Relaxed surfaces of C15Hf30SnBr28TeAu (Cm)

Miller indices refer to the conventional cell with roughly a = 18.1 Å, b = 17.4 Å, c = 11.8 Å, beta = 80.2°. A slab's termination, or an adsorbate's site, needn't be the most stable one. Unless it was free, the lattice is the bulk crystal's, which may come from another functional.

A (001) slab (1 Au, 28 Br, 15 C, 30 Hf, 1 Sn and 1 Te atoms), relaxed in r2SCAN with the first 44 atoms held:
76
Lattice="12.5099 0 0 -0.4847 12.5005 0 0 0 24.1162" pbc="T T F"
C 5.292 6.943 10.738
C 1.919 7.777 10.734
C 4.328 10.282 10.734
C 0.953 11.118 10.743
C 7.219 0.278 10.765
C 3.847 1.121 10.764
C 0.485 1.948 10.769
C 9.624 2.776 10.771
C 6.251 3.608 10.766
C 2.886 4.44 10.753
C 12.027 5.276 10.765
C 8.662 6.114 10.766
C 11.055 8.613 10.764
C 7.7 9.445 10.753
C 10.097 11.94 10.769
Hf 1.934 0.534 11.907
Hf 11.071 1.384 11.909
Hf 7.701 2.22 11.914
Hf 4.329 3.088 11.914
Hf 0.974 3.909 11.911
Hf 10.105 4.719 11.914
Hf 6.739 5.551 11.911
Hf 3.376 6.42 11.91
Hf -0.003 7.228 11.901
Hf 9.107 8.055 11.914
Hf 5.74 8.878 11.91
Hf 2.418 9.708 11.893
Hf 11.567 10.547 11.907
Hf 8.157 11.376 11.911
Hf 4.802 12.224 11.901
Br 9.145 0.835 13.84
Br 5.773 1.661 13.836
Br 2.405 2.51 13.837
Br 11.545 3.33 13.84
Br 8.179 4.166 13.845
Br 4.821 4.995 13.837
Br 1.431 5.838 13.833
Br 10.589 6.668 13.836
Br 7.22 7.49 13.837
Br 0.465 9.166 13.823
Br 9.611 10 13.837
Br 6.247 10.844 13.833
Br 2.884 11.681 13.823
Br -0.479 12.495 13.838
Te 2.401 9.724 7.456
Br 1.902 0.601 7.688
Br 11.058 1.397 7.689
Br 7.705 2.231 7.697
Br 4.331 3.05 7.689
Br 0.954 3.891 7.689
Br 10.095 4.714 7.697
Br 6.74 5.55 7.688
Br 3.377 6.341 7.682
Br -0.038 7.186 7.691
Br 9.145 8.054 7.689
Br 5.82 8.881 7.682
Br 11.498 10.577 7.688
Br 8.174 11.396 7.689
Br 4.844 12.26 7.691
Hf 12.506 0.004 9.609
Hf 9.141 0.833 9.623
Hf 5.77 1.664 9.622
Hf 2.403 2.488 9.617
Hf 11.547 3.334 9.623
Hf 8.177 4.168 9.625
Hf 4.808 5.008 9.608
Hf 1.446 5.834 9.603
Hf 10.587 6.671 9.622
Hf 7.208 7.502 9.608
Hf 3.816 8.363 9.553
Hf 0.52 9.184 9.555
Hf 9.632 10.003 9.617
Hf 6.252 10.83 9.603
Hf 2.868 11.625 9.555
Sn 3.838 8.342 14.016
Au 3.809 8.37 16.512

A (001) slab (1 Au, 28 Br, 15 C, 30 Hf, 1 Sn and 1 Te atoms, net moment 2.3 μB), relaxed in r2SCAN with the first 44 atoms held:
76
Lattice="12.5099 0 0 -0.4847 12.5005 0 0 0 24.2078" pbc="T T F"
Br 1.904 0.601 10.3
Br 11.06 1.395 10.304
Br 7.707 2.229 10.31
Br 4.333 3.048 10.303
Br 0.956 3.89 10.302
Br 10.096 4.713 10.31
Br 6.743 5.548 10.302
Br 3.379 6.339 10.292
Br -0.037 7.185 10.303
Br 9.147 8.052 10.303
Br 5.822 8.878 10.292
Br 11.499 10.574 10.3
Br 8.175 11.394 10.302
Br 4.844 12.259 10.303
Hf 12.507 0.003 12.226
Hf 9.138 0.834 12.238
Hf 5.773 1.665 12.238
Hf 2.403 2.494 12.234
Hf 11.546 3.337 12.238
Hf 8.177 4.168 12.239
Hf 4.807 5.006 12.224
Hf 1.445 5.833 12.22
Hf 10.585 6.668 12.238
Hf 7.209 7.503 12.224
Hf 3.836 8.344 12.181
Hf 0.492 9.178 12.186
Hf 9.627 10.003 12.234
Hf 6.252 10.831 12.22
Hf 2.873 11.654 12.186
C 1.919 7.777 13.348
C 4.328 10.282 13.348
C 7.219 0.278 13.379
C 3.847 1.121 13.378
C 0.485 1.948 13.383
C 9.624 2.776 13.385
C 6.251 3.608 13.381
C 2.886 4.44 13.367
C 12.027 5.276 13.379
C 8.662 6.114 13.381
C 5.292 6.943 13.352
C 11.055 8.613 13.378
C 7.7 9.445 13.367
C 0.953 11.118 13.357
C 10.097 11.94 13.383
Au 1.535 10.557 7.739
Te 2.397 9.728 10.088
Hf 1.93 0.537 14.523
Hf 11.071 1.385 14.526
Hf 7.699 2.222 14.529
Hf 4.327 3.087 14.529
Hf 0.976 3.907 14.527
Hf 10.103 4.721 14.529
Hf 6.736 5.555 14.526
Hf 3.381 6.448 14.529
Hf -0.001 7.23 14.517
Hf 9.108 8.057 14.529
Hf 5.713 8.873 14.529
Hf 2.441 9.686 14.518
Hf 11.563 10.551 14.523
Hf 8.159 11.374 14.527
Hf 4.801 12.221 14.517
Br 5.771 1.664 16.45
Br 1.443 5.848 16.449
Br 10.586 6.669 16.45
Br 0.486 9.16 16.442
Br 6.238 10.833 16.449
Br 2.891 11.66 16.442
Br 9.144 0.831 16.455
Br 2.408 2.505 16.452
Br 11.549 3.331 16.455
Br 8.177 4.168 16.457
Br 4.815 5.016 16.454
Br 7.199 7.495 16.454
Br 9.615 9.997 16.452
Br -0.476 12.492 16.453
Sn 3.841 8.339 16.956
